Relaxed structures: Fm-3m Au(111) on P-4m2 Si3Ge(112) [diamond structure (110)]

17 cells of Au(111) on 3 of Si3Ge(112), with [2-31] along [11-1]; the film is strained by +2.9% and −0.6% in the plane and −1.6% along its normal. The learned potential PET-MAD placed the film on the substrate, for up to three pairs of terminations. DFT then relaxed up to 6 Å on each side of the interface, with the rest of the substrate held and the rest of the film rigid, and the same atoms of each slab alone.

The interface (Au85Ge36H12Si108), relaxed in r2SCAN+rVV10:
241
Lattice="0 7.7543 0 -16.4109 0 0 0 0 48" pbc="T T F"
H -15.883 3.796 6.936
H -10.412 3.796 6.936
H -4.942 3.796 6.936
H -12.786 5.804 6.92
H -7.316 5.804 6.92
H -1.846 5.804 6.92
H -12.831 1.839 6.95
H -7.36 1.839 6.95
H -1.89 1.839 6.95
H -15.926 7.722 6.963
H -10.456 7.722 6.963
H -4.986 7.722 6.963
Si -15.004 3.798 8.143
Si -9.533 3.798 8.143
Si -4.063 3.798 8.143
Si -13.688 1.865 8.177
Si -8.218 1.865 8.177
Si -2.747 1.865 8.177
Ge -13.694 5.775 8.16
Ge -8.224 5.775 8.16
Ge -2.753 5.775 8.16
Si -15.058 7.719 8.179
Si -9.588 7.719 8.179
Si -4.117 7.719 8.179
Si -12.296 1.853 10.064
Si -6.826 1.853 10.064
Si -1.355 1.853 10.064
Ge -16.405 3.818 10.072
Ge -10.935 3.818 10.072
Ge -5.465 3.818 10.072
Si -12.314 5.774 10.099
Si -6.844 5.774 10.099
Si -1.374 5.774 10.099
Si -10.944 7.686 10.091
Si -5.474 7.686 10.091
Si -0.004 7.686 10.091
Ge -13.676 1.874 12.015
Ge -8.206 1.874 12.015
Ge -2.736 1.874 12.015
Si -15.045 3.836 12.038
Si -9.575 3.836 12.038
Si -4.104 3.836 12.038
Si -13.674 5.747 12.02
Si -8.204 5.747 12.02
Si -2.733 5.747 12.02
Si -15.037 7.663 11.996
Si -9.567 7.663 11.996
Si -4.096 7.663 11.996
Si -12.308 5.724 13.933
Si -6.838 5.724 13.933
Si -1.368 5.724 13.933
Si -12.308 1.885 13.971
Si -6.838 1.885 13.971
Si -1.368 1.885 13.971
Si -10.941 3.805 13.952
Si -5.47 3.805 13.952
Si 0 3.805 13.952
Ge -10.941 7.682 13.952
Ge -5.47 7.682 13.952
Ge 0 7.682 13.952
Si -13.676 1.875 15.891
Si -8.205 1.875 15.891
Si -2.735 1.875 15.891
Si -15.043 3.794 15.871
Si -9.573 3.794 15.871
Si -4.103 3.794 15.871
Ge -13.676 5.752 15.891
Ge -8.205 5.752 15.891
Ge -2.735 5.752 15.891
Si -15.043 7.71 15.91
Si -9.573 7.71 15.91
Si -4.103 7.71 15.91
Si -12.308 1.865 17.81
Si -6.838 1.865 17.81
Si -1.368 1.865 17.81
Ge -10.941 3.823 17.829
Ge -5.47 3.823 17.829
Ge 0 3.823 17.829
Si -12.308 5.781 17.849
Si -6.838 5.781 17.849
Si -1.368 5.781 17.849
Si -10.941 7.7 17.829
Si -5.47 7.7 17.829
Si 0 7.7 17.829
Si -15.043 7.69 19.749
Si -9.573 7.69 19.749
Si -4.103 7.69 19.749
Ge -13.676 1.893 19.768
Ge -8.205 1.893 19.768
Ge -2.735 1.893 19.768
Si -15.043 3.851 19.787
Si -9.573 3.851 19.787
Si -4.103 3.851 19.787
Si -13.676 5.77 19.768
Si -8.205 5.77 19.768
Si -2.735 5.77 19.768
Si -12.308 1.922 21.726
Si -6.838 1.922 21.726
Si -1.368 1.922 21.726
Si -10.941 3.841 21.706
Si -5.47 3.841 21.706
Si 0 3.841 21.706
Si -12.308 5.76 21.687
Si -6.838 5.76 21.687
Si -1.368 5.76 21.687
Ge -10.941 7.718 21.706
Ge -5.47 7.718 21.706
Ge 0 7.718 21.706
Si -13.676 1.911 23.645
Si -8.205 1.911 23.645
Si -2.735 1.911 23.645
Si -15.043 3.831 23.626
Si -9.573 3.831 23.626
Si -4.103 3.831 23.626
Ge -13.676 5.789 23.645
Ge -8.205 5.789 23.645
Ge -2.735 5.789 23.645
Si -15.043 7.746 23.664
Si -9.573 7.746 23.664
Si -4.103 7.746 23.664
Si -12.325 1.897 25.593
Si -6.856 1.893 25.575
Si -1.353 1.909 25.552
Ge -16.382 3.849 25.603
Ge -10.94 3.848 25.599
Ge -5.483 3.84 25.571
Si -12.32 5.798 25.627
Si -6.838 5.792 25.591
Si -1.34 5.8 25.587
Si -16.404 7.735 25.594
Si -10.957 7.728 25.591
Si -5.497 7.722 25.554
Si -4.062 7.701 27.394
Ge -2.776 1.945 27.457
Si -4.131 3.906 27.526
Si -8.186 5.779 27.515
Si -2.741 5.777 27.462
Si -15.035 7.707 27.523
Si -9.528 7.687 27.466
Ge -13.688 1.914 27.575
Ge -8.214 1.91 27.552
Si -15.065 3.866 27.611
Si -9.564 3.876 27.561
Si -13.695 5.785 27.558
Ge -5.397 0.026 29.343
Si -1.482 5.747 29.443
Ge -10.863 7.684 29.434
Ge -0.097 7.687 29.385
Si -12.248 1.897 29.493
Si -1.472 1.883 29.451
Si -6.778 1.97 29.45
Si -0.101 3.815 29.494
Si -10.938 3.863 29.482
Si -5.486 3.922 29.46
Si -12.362 5.776 29.513
Si -6.866 5.877 29.462
Au -3.367 1.031 30.806
Au -8.539 6.741 31.09
Au -3.139 6.081 31.175
Au -14.067 6.125 31.255
Au -15.111 3.383 31.444
Au -9.484 3.976 31.432
Au -4.245 3.572 31.494
Au -13.244 1.191 31.577
Au -10.204 1.242 31.628
Au -15.928 0.445 31.745
Au -7.471 1.819 31.705
Au -12.338 3.796 31.744
Au -6.745 4.703 31.746
Au -1.511 2.714 31.828
Au -0.491 5.517 31.806
Au -11.267 6.422 31.846
Au -5.496 7.423 31.879
Au -6.052 2.944 33.944
Au -7.078 0.225 34.046
Au -4.088 0.756 34.001
Au -1.234 1.059 34.024
Au -14.761 1.678 33.993
Au -11.846 2.06 34.002
Au -8.974 2.544 33.989
Au -3.179 3.46 34.029
Au -13.839 4.407 34.008
Au -8.091 5.284 34.029
Au -5.094 5.673 34.001
Au -2.278 6.19 33.954
Au -12.909 7.153 33.986
Au -9.916 7.54 34.041
Au -0.281 3.861 34.056
Au -10.91 4.779 34.053
Au -15.703 6.616 34.061
Au -11.529 0.42 36.336
Au -8.633 0.876 36.336
Au -5.737 1.332 36.336
Au -2.841 1.788 36.336
Au -16.356 2.244 36.336
Au -13.46 2.701 36.336
Au -10.564 3.157 36.336
Au -7.668 3.613 36.336
Au -4.772 4.069 36.336
Au -1.876 4.525 36.336
Au -15.391 4.981 36.336
Au -12.495 5.438 36.336
Au -9.599 5.894 36.336
Au -6.703 6.35 36.336
Au -3.807 6.806 36.336
Au -0.911 7.262 36.336
Au -14.425 7.718 36.336
Au -2.509 0.125 38.666
Au -16.024 0.581 38.666
Au -13.128 1.037 38.666
Au -10.232 1.493 38.666
Au -7.336 1.95 38.666
Au -4.44 2.406 38.666
Au -1.544 2.862 38.666
Au -15.058 3.318 38.666
Au -12.162 3.774 38.666
Au -9.266 4.23 38.666
Au -6.37 4.686 38.666
Au -3.474 5.142 38.666
Au -0.578 5.599 38.666
Au -14.093 6.055 38.666
Au -11.197 6.511 38.666
Au -8.301 6.967 38.666
Au -5.405 7.423 38.666
Au -7.006 0.28 41.048
Au -4.11 0.736 41.048
Au -1.214 1.192 41.048
Au -14.729 1.648 41.048
Au -11.833 2.104 41.048
Au -8.937 2.561 41.048
Au -6.041 3.017 41.048
Au -3.145 3.473 41.048
Au -0.249 3.929 41.048
Au -13.763 4.385 41.048
Au -10.867 4.841 41.048
Au -7.971 5.297 41.048
Au -5.075 5.753 41.048
Au -2.179 6.21 41.048
Au -15.694 6.666 41.048
Au -12.798 7.122 41.048
Au -9.902 7.578 41.048

The strained slab of Fm-3m Au(111) alone (Au85), relaxed in r2SCAN+rVV10:
85
Lattice="0 7.7543 0 -16.4109 0 0 0 0 23.04" pbc="T T F"
Au -2.597 0.085 6.858
Au -16.112 0.542 6.858
Au -13.217 0.997 6.857
Au -10.321 1.455 6.857
Au -7.424 1.91 6.857
Au -4.528 2.366 6.857
Au -1.632 2.823 6.858
Au -15.146 3.279 6.856
Au -12.25 3.735 6.855
Au -9.354 4.191 6.856
Au -6.459 4.647 6.857
Au -3.563 5.103 6.858
Au -0.665 5.559 6.858
Au -14.18 6.014 6.857
Au -11.284 6.471 6.856
Au -8.389 6.928 6.856
Au -5.494 7.384 6.857
Au -7.066 0.249 9.211
Au -4.17 0.705 9.211
Au -1.274 1.161 9.211
Au -14.789 1.618 9.211
Au -11.892 2.074 9.211
Au -8.996 2.53 9.211
Au -6.101 2.986 9.211
Au -3.204 3.442 9.211
Au -0.307 3.898 9.211
Au -13.822 4.354 9.211
Au -10.927 4.81 9.211
Au -8.032 5.267 9.211
Au -5.135 5.723 9.211
Au -2.238 6.178 9.211
Au -15.752 6.635 9.211
Au -12.857 7.091 9.211
Au -9.962 7.548 9.211
Au -11.535 0.417 11.524
Au -8.639 0.873 11.524
Au -5.743 1.329 11.524
Au -2.847 1.785 11.524
Au -16.362 2.241 11.524
Au -13.466 2.697 11.524
Au -10.57 3.153 11.524
Au -7.674 3.61 11.524
Au -4.778 4.066 11.524
Au -1.882 4.522 11.524
Au -15.396 4.978 11.524
Au -12.5 5.434 11.524
Au -9.604 5.89 11.524
Au -6.708 6.346 11.524
Au -3.812 6.803 11.524
Au -0.916 7.259 11.524
Au -14.431 7.715 11.524
Au -2.515 0.122 13.854
Au -16.029 0.578 13.854
Au -13.133 1.034 13.854
Au -10.237 1.49 13.854
Au -7.341 1.946 13.854
Au -4.445 2.402 13.854
Au -1.549 2.858 13.854
Au -15.064 3.315 13.854
Au -12.168 3.771 13.854
Au -9.272 4.227 13.854
Au -6.376 4.683 13.854
Au -3.48 5.139 13.854
Au -0.584 5.595 13.854
Au -14.099 6.051 13.854
Au -11.203 6.508 13.854
Au -8.307 6.964 13.854
Au -5.411 7.42 13.854
Au -7.012 0.277 16.236
Au -4.116 0.733 16.236
Au -1.22 1.189 16.236
Au -14.735 1.645 16.236
Au -11.839 2.101 16.236
Au -8.943 2.557 16.236
Au -6.047 3.013 16.236
Au -3.151 3.469 16.236
Au -0.255 3.925 16.236
Au -13.769 4.382 16.236
Au -10.873 4.838 16.236
Au -7.977 5.294 16.236
Au -5.081 5.75 16.236
Au -2.185 6.206 16.236
Au -15.7 6.662 16.236
Au -12.804 7.119 16.236
Au -9.908 7.575 16.236
